Relaxed surfaces of GeTi2O6 (C2/m)

Miller indices refer to the conventional cell with roughly a = 10.1 Å, b = 3.8 Å, c = 11.3 Å, beta = 111.7°. A slab's termination, or an adsorbate's site, needn't be the most stable one. Unless it was free, the lattice is the bulk crystal's, which may come from another functional.

A (001) slab with H2O added as an adsorbate (6 Ge, 2 H, 37 O and 12 Ti atoms), relaxed in r2SCAN+U with the first 18 atoms held:
57
Lattice="-5.6065 5.1266 0 -5.6065 -5.1266 0 0 0 24.0162" pbc="T T F"
O -7.484 -3.307 6.143
O -3.745 -3.306 6.144
O -5.614 1.819 6.142
O -7.483 -0.196 6.808
O -3.746 -0.194 6.812
O -5.613 4.932 6.808
Ge -9.35 0.257 7.01
Ge -5.613 0.257 7.011
Ge -1.875 0.257 7.011
O -9.352 -1.543 7.407
O -5.614 -1.543 7.406
O -1.876 -1.543 7.402
Ti -7.484 -2.1 7.527
Ti -3.746 -2.1 7.527
Ti -5.614 3.026 7.524
O -9.348 1.232 8.498
O -5.616 1.235 8.497
O -1.873 1.232 8.498
O -7.484 -1.709 9.527
O -3.743 -1.709 9.526
O -5.614 3.425 9.553
Ti -9.354 1.656 10.404
Ti -5.615 1.695 10.41
Ti -1.874 1.658 10.407
O -7.48 1.276 10.541
O -3.748 1.277 10.537
O -5.613 -3.839 10.567
O -9.354 -0.232 10.994
O -5.613 -0.238 10.975
O -1.873 -0.231 10.988
Ti -7.475 -0.616 11.095
Ti -3.752 -0.613 11.091
Ti -5.614 4.52 11.182
O -7.504 -2.382 11.971
O -3.726 -2.379 11.968
O -5.614 2.756 11.998
O -7.473 -0.22 13.021
O -3.741 -0.217 13.021
O -5.621 4.936 13.108
Ti -7.486 -2.042 13.942
Ti -3.746 -2.045 13.927
O -5.618 -2.606 14.032
Ti -5.615 3.126 14.006
O -7.477 2.544 14.089
O -3.753 2.542 14.086
Ge -7.47 0.74 14.514
Ge -3.763 0.736 14.519
Ge -5.602 -4.355 14.685
O -9.32 1.204 14.727
O -5.615 1.203 14.748
O -1.916 1.205 14.772
O -3.795 -0.859 15.363
O -7.457 -0.848 15.362
O -5.615 4.268 15.427
O -5.594 -3.447 16.615
H -5.096 -2.614 16.563
H -6.511 -3.188 16.785

A (001) slab with H2O added as an adsorbate (6 Ge, 2 H, 37 O and 12 Ti atoms), relaxed in r2SCAN+U with the first 18 atoms held:
57
Lattice="-5.6065 5.1266 0 -5.6065 -5.1266 0 0 0 24.0162" pbc="T T F"
O -7.484 -3.307 6.143
O -3.745 -3.306 6.144
O -5.614 1.819 6.142
O -7.483 -0.196 6.808
O -3.746 -0.194 6.812
O -5.613 4.932 6.808
Ge -9.35 0.257 7.01
Ge -5.613 0.257 7.011
Ge -1.875 0.257 7.011
O -9.352 -1.543 7.407
O -5.614 -1.543 7.406
O -1.876 -1.543 7.402
Ti -7.484 -2.1 7.527
Ti -3.746 -2.1 7.527
Ti -5.614 3.026 7.524
O -9.348 1.232 8.498
O -5.616 1.235 8.497
O -1.873 1.232 8.498
O -7.489 -1.708 9.525
O -3.734 -1.708 9.533
O -5.614 3.432 9.557
Ti -9.354 1.619 10.377
Ti -5.622 1.739 10.401
Ti -1.867 1.666 10.414
O -7.482 1.276 10.532
O -5.61 -3.835 10.567
O -3.749 1.278 10.551
O -9.355 -0.229 11.027
O -5.605 -0.241 10.964
O -1.878 -0.221 11.023
Ti -7.46 -0.618 11.104
Ti -3.76 -0.595 11.076
Ti -5.623 4.547 11.286
O -7.487 -2.378 11.967
O -3.727 -2.411 11.965
O -5.64 2.765 12.002
O -7.402 -0.218 13.009
O -3.766 -0.281 13.065
O -5.646 4.963 13.168
Ti -3.776 -2.157 13.811
O -5.61 -2.599 14.048
Ti -7.472 -2.035 13.967
O -3.763 2.598 14.02
Ti -5.624 3.17 14.029
O -7.485 2.567 14.1
Ge -7.46 0.753 14.495
Ge -3.771 0.801 14.467
O -9.295 1.159 14.6
O -1.975 1.193 14.693
O -5.593 1.218 14.752
Ge -5.625 -4.313 14.905
O -7.441 -0.82 15.357
O -3.81 -0.796 15.457
O -5.627 4.224 15.476
H -4.566 -0.924 16.049
O -5.561 -3.496 16.498
H -5.583 -4.162 17.192

A (001) slab with NH3 added as an adsorbate (6 Ge, 3 H, 1 N, 36 O and 12 Ti atoms), relaxed in r2SCAN+U with the first 18 atoms held:
58
Lattice="-5.6065 5.1266 0 -5.6065 -5.1266 0 0 0 24.0162" pbc="T T F"
O -7.484 -3.307 6.143
O -3.745 -3.306 6.144
O -5.614 1.819 6.142
O -7.483 -0.196 6.808
O -3.746 -0.194 6.812
O -5.613 4.932 6.808
Ge -9.35 0.257 7.01
Ge -5.613 0.257 7.011
Ge -1.875 0.257 7.011
O -9.352 -1.543 7.407
O -5.614 -1.543 7.406
O -1.876 -1.543 7.402
Ti -7.484 -2.1 7.527
Ti -3.746 -2.1 7.527
Ti -5.614 3.026 7.524
O -9.348 1.232 8.498
O -5.616 1.235 8.497
O -1.873 1.232 8.498
O -7.487 -1.71 9.525
O -3.739 -1.709 9.524
O -5.614 3.428 9.555
Ti -9.353 1.654 10.405
Ti -5.614 1.701 10.406
Ti -1.874 1.656 10.408
O -7.48 1.278 10.542
O -3.748 1.277 10.536
O -5.613 -3.84 10.566
O -9.354 -0.229 11.001
O -5.613 -0.24 10.96
O -1.873 -0.23 10.997
Ti -7.473 -0.616 11.091
Ti -3.755 -0.614 11.087
Ti -5.615 4.525 11.195
O -7.502 -2.382 11.969
O -3.729 -2.38 11.967
O -5.611 2.758 11.998
O -7.453 -0.224 13.015
O -3.762 -0.221 13.015
O -5.619 4.939 13.124
Ti -7.482 -2.044 13.94
Ti -3.746 -2.048 13.928
O -5.616 -2.606 14.039
Ti -5.612 3.126 14
O -7.471 2.548 14.075
O -3.755 2.546 14.074
Ge -7.463 0.742 14.501
Ge -3.763 0.738 14.505
Ge -5.613 -4.351 14.718
O -9.302 1.198 14.723
O -1.927 1.199 14.746
O -5.613 1.207 14.756
O -3.784 -0.852 15.36
O -7.459 -0.844 15.361
O -5.61 4.249 15.441
N -5.575 -3.538 16.627
H -5.26 -2.57 16.595
H -6.506 -3.576 17.025
H -4.935 -4.087 17.189

A (001) slab with NH3 added as an adsorbate (6 Ge, 3 H, 1 N, 36 O and 12 Ti atoms), relaxed in r2SCAN+U with the first 18 atoms held:
58
Lattice="-5.6065 5.1266 0 -5.6065 -5.1266 0 0 0 24.0162" pbc="T T F"
O -7.484 -3.307 6.143
O -3.745 -3.306 6.144
O -5.614 1.819 6.142
O -7.483 -0.196 6.808
O -3.746 -0.194 6.812
O -5.613 4.932 6.808
Ge -9.35 0.257 7.01
Ge -5.613 0.257 7.011
Ge -1.875 0.257 7.011
O -9.352 -1.543 7.407
O -5.614 -1.543 7.406
O -1.876 -1.543 7.402
Ti -7.484 -2.1 7.527
Ti -3.746 -2.1 7.527
Ti -5.614 3.026 7.524
O -9.348 1.232 8.498
O -5.616 1.235 8.497
O -1.873 1.232 8.498
O -7.485 -1.707 9.524
O -3.738 -1.707 9.535
O -5.613 3.431 9.56
Ti -9.354 1.616 10.377
Ti -5.62 1.74 10.4
Ti -1.867 1.661 10.41
O -7.479 1.268 10.526
O -3.749 1.272 10.549
O -5.61 -3.834 10.575
O -9.356 -0.23 11.031
O -5.603 -0.243 10.985
O -1.876 -0.223 11.021
Ti -7.459 -0.618 11.103
Ti -3.758 -0.6 11.081
Ti -5.623 4.548 11.304
O -7.497 -2.384 11.962
O -3.712 -2.417 11.963
O -5.64 2.761 12.003
O -7.42 -0.23 13.015
O -3.742 -0.295 13.077
O -5.65 4.953 13.185
Ti -3.78 -2.178 13.813
Ti -7.471 -2.056 13.948
O -5.614 -2.624 13.997
O -3.759 2.566 14.008
Ti -5.62 3.152 14.031
O -7.481 2.539 14.098
Ge -7.456 0.732 14.507
Ge -3.771 0.776 14.487
O -9.293 1.148 14.651
O -5.589 1.195 14.766
O -1.978 1.194 14.771
Ge -5.611 -4.32 14.957
O -7.434 -0.85 15.357
O -3.811 -0.844 15.452
O -5.597 4.193 15.481
H -4.553 -1.044 16.046
N -5.507 -3.424 16.592
H -6.437 -3.35 16.993
H -4.968 -4 17.232

A (001) slab with NH3 added as an adsorbate (6 Ge, 3 H, 1 N, 36 O and 12 Ti atoms), relaxed in r2SCAN+U with the first 18 atoms held:
58
Lattice="-5.6065 5.1266 0 -5.6065 -5.1266 0 0 0 24.0162" pbc="T T F"
O -7.484 -3.307 6.143
O -3.745 -3.306 6.144
O -5.614 1.819 6.142
O -7.483 -0.196 6.808
O -3.746 -0.194 6.812
O -5.613 4.932 6.808
Ge -9.35 0.257 7.01
Ge -5.613 0.257 7.011
Ge -1.875 0.257 7.011
O -9.352 -1.543 7.407
O -5.614 -1.543 7.406
O -1.876 -1.543 7.402
Ti -7.484 -2.1 7.527
Ti -3.746 -2.1 7.527
Ti -5.614 3.026 7.524
O -9.348 1.232 8.498
O -5.616 1.235 8.497
O -1.873 1.232 8.498
O -7.487 -1.71 9.525
O -3.74 -1.71 9.524
O -5.615 3.428 9.555
Ti -9.353 1.654 10.406
Ti -5.614 1.698 10.407
Ti -1.873 1.656 10.408
O -7.48 1.277 10.541
O -3.747 1.277 10.536
O -5.613 -3.839 10.567
O -9.354 -0.23 10.998
O -5.613 -0.24 10.96
O -1.873 -0.23 10.998
Ti -7.473 -0.617 11.091
Ti -3.754 -0.615 11.088
Ti -5.614 4.522 11.193
O -7.502 -2.381 11.969
O -3.727 -2.38 11.967
O -5.612 2.758 11.996
O -7.457 -0.222 13.014
O -3.765 -0.221 13.014
O -5.616 4.938 13.125
Ti -7.481 -2.044 13.939
Ti -3.746 -2.046 13.93
O -5.614 -2.604 14.038
Ti -5.613 3.128 14.003
O -7.472 2.549 14.075
O -3.755 2.546 14.076
Ge -7.465 0.742 14.501
Ge -3.765 0.739 14.503
Ge -5.614 -4.351 14.717
O -9.302 1.2 14.728
O -1.926 1.199 14.739
O -5.614 1.207 14.754
O -7.456 -0.843 15.361
O -3.781 -0.849 15.361
O -5.61 4.248 15.442
N -5.587 -3.532 16.625
H -5.36 -2.54 16.579
H -6.5 -3.646 17.051
H -4.888 -4.016 17.177

A (001) slab (6 Ge, 36 O and 12 Ti atoms), relaxed in r2SCAN+U with the first 18 atoms held:
54
Lattice="-5.6065 5.1266 0 -5.6065 -5.1266 0 0 0 24.0162" pbc="T T F"
O -7.484 -3.307 6.143
O -3.745 -3.306 6.144
O -5.614 1.819 6.142
O -7.483 -0.196 6.808
O -3.746 -0.194 6.812
O -5.613 4.932 6.808
Ge -9.35 0.257 7.01
Ge -5.613 0.257 7.011
Ge -1.875 0.257 7.011
O -9.352 -1.543 7.407
O -5.614 -1.543 7.406
O -1.876 -1.543 7.402
Ti -7.484 -2.1 7.527
Ti -3.746 -2.1 7.527
Ti -5.614 3.026 7.524
O -9.348 1.232 8.498
O -5.616 1.235 8.497
O -1.873 1.232 8.498
O -7.483 -1.707 9.53
O -3.743 -1.707 9.53
O -5.615 3.421 9.529
Ti -9.351 1.671 10.414
Ti -5.614 1.673 10.414
Ti -1.876 1.672 10.415
O -3.745 1.289 10.547
O -5.613 -3.837 10.55
O -7.482 1.289 10.55
O -9.351 -0.232 10.967
O -5.613 -0.231 10.965
O -1.876 -0.231 10.968
Ti -7.482 -0.615 11.1
Ti -3.745 -0.615 11.1
Ti -5.613 4.513 11.1
O -7.482 -2.362 11.985
O -3.745 -2.361 11.985
O -5.613 2.766 11.985
O -7.481 -0.175 13.018
O -3.746 -0.175 13.017
O -5.613 4.952 13.018
Ti -7.482 -1.968 13.989
Ti -3.744 -1.968 13.988
Ti -5.613 3.159 13.988
O -5.613 -2.526 14.109
O -7.482 2.601 14.106
O -3.745 2.601 14.107
Ge -5.613 -4.326 14.504
Ge -7.482 0.801 14.503
Ge -3.745 0.801 14.504
O -9.35 1.254 14.706
O -5.614 1.255 14.707
O -1.877 1.254 14.706
O -7.483 -0.762 15.372
O -3.744 -0.762 15.372
O -5.613 4.366 15.373
